Relaxed structures: I4/mmm In(101) on I4/mmm NbPd3(001)

5 cells of In(101) on 3 of NbPd3(001), with [1-3-1] along [110]; the film is strained by −0.5% and −4.0% in the plane and +3.8% along its normal. The learned potential PET-MAD placed the film on the substrate, for up to three pairs of terminations. DFT then relaxed up to 6 Å on each side of the interface, with the rest of the substrate held and the rest of the film rigid, and the same atoms of each slab alone.

The interface (In25Nb9Pd27), relaxed in r2SCAN+rVV10:
61
Lattice="3.8963 3.8963 0 -7.7926 3.8963 0 0 0 38.4" pbc="T T F"
Pd -3.895 1.951 7.505
Pd 0.002 1.951 7.505
Pd -5.843 3.899 7.505
Pd -1.946 3.899 7.505
Pd 1.95 3.899 7.505
Pd -3.895 5.847 7.505
Nb 0.003 0.004 9.353
Pd -1.95 1.95 9.373
Pd 1.947 1.95 9.373
Nb -3.893 3.9 9.353
Nb 0.003 3.9 9.353
Pd -1.95 5.847 9.373
Pd -3.894 1.948 11.381
Pd 0.002 1.949 11.381
Pd -5.843 3.897 11.38
Pd -1.947 3.897 11.38
Pd 1.949 3.897 11.38
Pd -3.894 5.845 11.381
Pd 0.007 0.007 13.361
Nb -1.944 1.945 13.356
Nb 1.951 1.953 13.355
Pd -3.891 3.899 13.361
Pd -0.003 3.888 13.36
Nb -1.945 5.844 13.354
Pd 0.006 5.839 15.346
Pd 0.003 1.95 15.384
Pd -5.838 3.904 15.363
Pd -1.943 3.888 15.373
Pd 1.951 3.897 15.352
Pd -3.891 5.849 15.357
Nb -3.891 3.888 17.268
Nb 0.013 3.915 17.286
Nb -3.891 7.784 17.278
Pd -1.936 5.846 17.442
Pd -1.951 1.939 17.52
Pd -5.83 5.854 17.491
In -4.093 2.139 19.604
In 2.038 3.829 19.615
In -3.489 5.495 19.655
In -1.06 3.038 19.829
In -6.387 4.472 19.758
In -4.176 2.17 22.56
In 2.06 3.727 22.56
In -3.38 5.292 22.585
In -1.068 2.925 22.703
In -6.476 4.505 22.66
In -0.522 1.111 25.342
In -2.86 3.448 25.342
In 0.257 4.228 25.342
In -5.198 5.786 25.342
In -2.081 6.565 25.342
In -2.32 1.614 28.098
In 0.797 2.393 28.098
In -4.657 3.952 28.098
In -1.54 4.731 28.098
In -3.878 7.069 28.098
In -4.114 2.135 30.868
In -0.997 2.914 30.868
In 2.12 3.694 30.868
In -6.452 4.473 30.868
In -3.334 5.252 30.868

The strained slab of I4/mmm In(101) alone (In25), relaxed in r2SCAN+rVV10:
25
Lattice="3.8963 3.8963 0 -7.7926 3.8963 0 0 0 25.6" pbc="T T F"
In -2.489 1.848 7.297
In 0.627 2.627 7.295
In -4.826 4.187 7.303
In -1.71 4.965 7.304
In -4.047 7.303 7.299
In -4.29 2.412 10.031
In -1.174 3.189 10.03
In 1.942 3.97 10.027
In -6.629 4.751 10.03
In -3.511 5.53 10.032
In -0.67 1.331 12.795
In -3.008 3.669 12.795
In 0.109 4.449 12.795
In -5.346 6.007 12.795
In -2.229 6.786 12.795
In -2.468 1.835 15.55
In 0.649 2.614 15.55
In -4.806 4.173 15.55
In -1.689 4.952 15.55
In -4.026 7.29 15.55
In -4.262 2.356 18.32
In -1.145 3.135 18.32
In 1.972 3.915 18.32
In -6.6 4.694 18.32
In -3.482 5.473 18.32

The interface (In25Nb9Pd27), relaxed in r2SCAN+rVV10:
61
Lattice="3.8963 3.8963 0 -7.7926 3.8963 0 0 0 38.4" pbc="T T F"
Pd -0.002 0.004 7.638
Pd -3.898 3.901 7.638
Pd -0.002 3.901 7.638
Nb -1.948 1.952 7.697
Nb 1.949 1.952 7.697
Nb -1.948 5.848 7.697
Pd -3.895 1.949 9.612
Pd 0.002 1.949 9.612
Pd -5.843 3.897 9.611
Pd -1.947 3.897 9.611
Pd 1.949 3.897 9.611
Pd -3.895 5.846 9.612
Pd -1.948 1.95 11.614
Pd 1.948 1.95 11.614
Pd -1.948 5.846 11.614
Nb -0.004 0.002 11.651
Nb -3.9 3.898 11.651
Nb -0.004 3.898 11.651
Pd -0.005 1.954 13.621
Pd -5.847 3.898 13.627
Pd -1.946 3.896 13.627
Pd 1.941 3.899 13.627
Pd -3.898 5.846 13.621
Pd 0.001 5.841 13.621
Pd -0.016 0.015 15.644
Nb -1.951 1.948 15.617
Nb 1.934 1.957 15.604
Pd -3.889 3.884 15.643
Nb -1.94 5.835 15.605
Pd -0.003 3.895 15.687
Pd -5.847 3.892 17.531
Pd -3.903 5.845 17.524
Pd 0.004 1.933 17.614
Pd -3.906 1.96 17.613
Pd -1.968 3.902 17.612
Pd 1.957 3.89 17.615
In -4.165 4.176 19.633
In -3.648 7.535 19.626
In -1.95 1.964 19.696
In 1.166 2.718 19.966
In -1.211 5.111 19.956
In -3.539 2.858 22.411
In 2.678 4.429 22.404
In -2.858 6.013 22.401
In -0.434 3.634 22.547
In -5.853 5.116 22.47
In 0.145 1.957 25.271
In -5.31 3.515 25.271
In -2.193 4.295 25.271
In 0.924 5.074 25.271
In -4.531 6.632 25.271
In -1.653 2.46 28.027
In 1.464 3.239 28.027
In -7.108 4.019 28.027
In -3.99 4.798 28.027
In -0.873 5.577 28.027
In -1.109 0.644 30.797
In -3.447 2.982 30.797
In -0.33 3.761 30.797
In -5.784 5.319 30.797
In -2.667 6.098 30.797
